Relaxed structures: Fm-3m Al(100) on P6/mmm LaZn5(10-10)

6 cells of Al(100) on 2 of LaZn5(10-10), with [011] along [1-210]; the film is strained by −0.9% and −3.8% in the plane and +2.8% along its normal. The learned potential PET-MAD placed the film on the substrate, for up to three pairs of terminations. DFT then relaxed up to 6 Å on each side of the interface, with the rest of the substrate held and the rest of the film rigid, and the same atoms of each slab alone.

The strained slab of Fm-3m Al(100) alone (Al36), relaxed in r2SCAN+rVV10:
36
Lattice="0 5.4098 0 -8.3659 0 0 0 0 24" pbc="T T F"
Al -7.673 1.36 6.964
Al -4.885 1.36 6.964
Al -2.096 1.36 6.964
Al -7.673 4.065 6.964
Al -4.885 4.065 6.964
Al -2.096 4.065 6.964
Al -6.279 0.008 9.004
Al -3.49 0.008 9.004
Al -0.702 0.008 9.004
Al -6.279 2.713 9.004
Al -3.49 2.713 9.004
Al -0.702 2.713 9.004
Al -7.673 1.36 10.998
Al -4.884 1.36 10.998
Al -2.096 1.36 10.998
Al -7.673 4.065 10.998
Al -4.884 4.065 10.998
Al -2.096 4.065 10.998
Al -6.279 0.008 13.023
Al -3.49 0.008 13.023
Al -0.701 0.008 13.023
Al -6.279 2.713 13.023
Al -3.49 2.713 13.023
Al -0.701 2.713 13.023
Al -7.674 1.359 15.08
Al -4.885 1.359 15.08
Al -2.096 1.359 15.08
Al -7.674 4.064 15.08
Al -4.885 4.064 15.08
Al -2.096 4.064 15.08
Al -6.278 0.006 17.144
Al -3.49 0.006 17.144
Al -0.701 0.006 17.144
Al -6.278 2.711 17.144
Al -3.49 2.711 17.144
Al -0.701 2.711 17.144

The interface (Al36La6Zn30), relaxed in r2SCAN+rVV10:
72
Lattice="0 5.4098 0 -8.3659 0 0 0 0 38.4" pbc="T T F"
Zn -4.192 5.402 6.726
Zn -0.009 5.402 6.726
Zn -6.282 1.282 7.495
Zn -2.099 1.282 7.495
Zn -6.28 4.118 7.499
Zn -2.097 4.118 7.499
Zn -4.189 2.699 7.83
Zn -0.006 2.699 7.83
Zn -6.276 2.702 9.672
Zn -2.093 2.702 9.672
La -8.364 5.408 9.708
La -4.181 5.408 9.708
Zn -4.183 2.702 11.241
Zn 0 2.702 11.241
Zn -6.274 1.353 11.983
Zn -2.091 1.353 11.983
Zn -6.274 4.057 11.983
Zn -2.091 4.057 11.983
Zn -4.183 0 12.764
Zn 0 0 12.764
Zn -6.275 0.007 14.311
Zn -2.091 0.007 14.331
La -8.36 2.708 14.35
La -4.19 2.708 14.35
Zn -8.342 0.005 15.862
Zn -4.208 0.006 15.861
Zn -6.276 1.357 16.728
Zn -2.092 1.369 16.66
Zn -6.276 4.081 16.734
Zn -2.092 4.067 16.662
Zn -8.318 2.725 17.477
Zn -4.234 2.725 17.475
La -4.084 0.022 18.928
La -0.102 0.022 18.931
Zn -2.094 2.726 19
Zn -6.278 2.728 19.379
Al -2.106 1.377 21.338
Al -2.106 4.088 21.339
Al -7.656 1.393 21.596
Al -4.928 1.392 21.587
Al -7.656 4.082 21.6
Al -4.929 4.082 21.592
Al -3.476 0.033 23.524
Al -0.742 0.033 23.528
Al -3.471 2.737 23.481
Al -0.748 2.737 23.484
Al -6.29 0.034 23.576
Al -6.29 2.738 23.575
Al -7.703 1.382 25.546
Al -4.88 1.381 25.545
Al -2.109 1.383 25.533
Al -7.703 4.095 25.546
Al -4.88 4.095 25.545
Al -2.109 4.094 25.533
Al -6.292 0.034 27.58
Al -3.503 0.034 27.58
Al -0.714 0.034 27.58
Al -6.292 2.739 27.58
Al -3.503 2.739 27.58
Al -0.714 2.739 27.58
Al -7.687 1.384 29.636
Al -4.898 1.384 29.636
Al -2.11 1.384 29.636
Al -7.687 4.089 29.636
Al -4.898 4.089 29.636
Al -2.11 4.089 29.636
Al -6.292 0.032 31.701
Al -3.503 0.032 31.701
Al -0.714 0.032 31.701
Al -6.292 2.736 31.701
Al -3.503 2.736 31.701
Al -0.714 2.736 31.701

The interface (Al36La6Zn30), relaxed in r2SCAN+rVV10:
72
Lattice="0 5.4098 0 -8.3659 0 0 0 0 38.4" pbc="T T F"
La -4.185 2.705 7.03
La -0.002 2.705 7.03
Zn -6.278 0.001 7.119
Zn -2.095 0.001 7.119
Zn -4.187 0.002 8.569
Zn -0.004 0.002 8.569
Zn -6.278 1.387 9.342
Zn -2.095 1.387 9.342
Zn -6.278 4.02 9.338
Zn -2.095 4.02 9.338
Zn -4.186 2.704 10.127
Zn -0.003 2.704 10.127
La -8.364 0 11.658
La -4.181 0 11.658
Zn -6.277 2.702 11.665
Zn -2.094 2.702 11.665
Zn -4.183 2.705 13.183
Zn 0 2.705 13.183
Zn -6.274 1.353 13.964
Zn -2.091 1.353 13.964
Zn -6.274 4.057 13.964
Zn -2.091 4.057 13.964
Zn -4.162 0.014 14.749
Zn -0.023 0.008 14.751
Zn -6.275 0.052 16.26
La -4.153 2.725 16.286
La -0.034 2.716 16.288
Zn -2.095 0.027 16.383
Zn -4.15 0.045 18.065
Zn -0.039 0.029 18.053
Zn -6.271 4.076 18.373
Zn -6.288 1.409 18.476
Zn -2.101 4.06 18.727
Zn -2.085 1.448 18.791
Zn -4.34 2.814 19.347
Zn -8.212 2.859 19.366
Al -6.317 4.431 21.049
Al -6.296 1.701 21.153
Al -3.487 4.326 21.24
Al -0.783 4.341 21.244
Al -3.463 1.584 21.33
Al -0.767 1.597 21.324
Al -7.681 0.278 23.196
Al -4.935 0.276 23.198
Al -7.688 2.998 23.226
Al -4.928 2.996 23.227
Al -2.124 0.26 23.306
Al -2.125 2.981 23.284
Al -6.31 1.637 25.252
Al -3.534 1.642 25.27
Al -0.718 1.642 25.27
Al -6.308 4.343 25.25
Al -3.533 4.342 25.269
Al -0.717 4.342 25.269
Al -7.703 0.287 27.313
Al -4.915 0.287 27.313
Al -2.126 0.287 27.313
Al -7.703 2.992 27.313
Al -4.915 2.992 27.313
Al -2.126 2.992 27.313
Al -6.31 1.638 29.369
Al -3.521 1.638 29.369
Al -0.732 1.638 29.369
Al -6.31 4.343 29.369
Al -3.521 4.343 29.369
Al -0.732 4.343 29.369
Al -7.703 0.285 31.433
Al -4.914 0.285 31.433
Al -2.126 0.285 31.433
Al -7.703 2.99 31.433
Al -4.914 2.99 31.433
Al -2.126 2.99 31.433
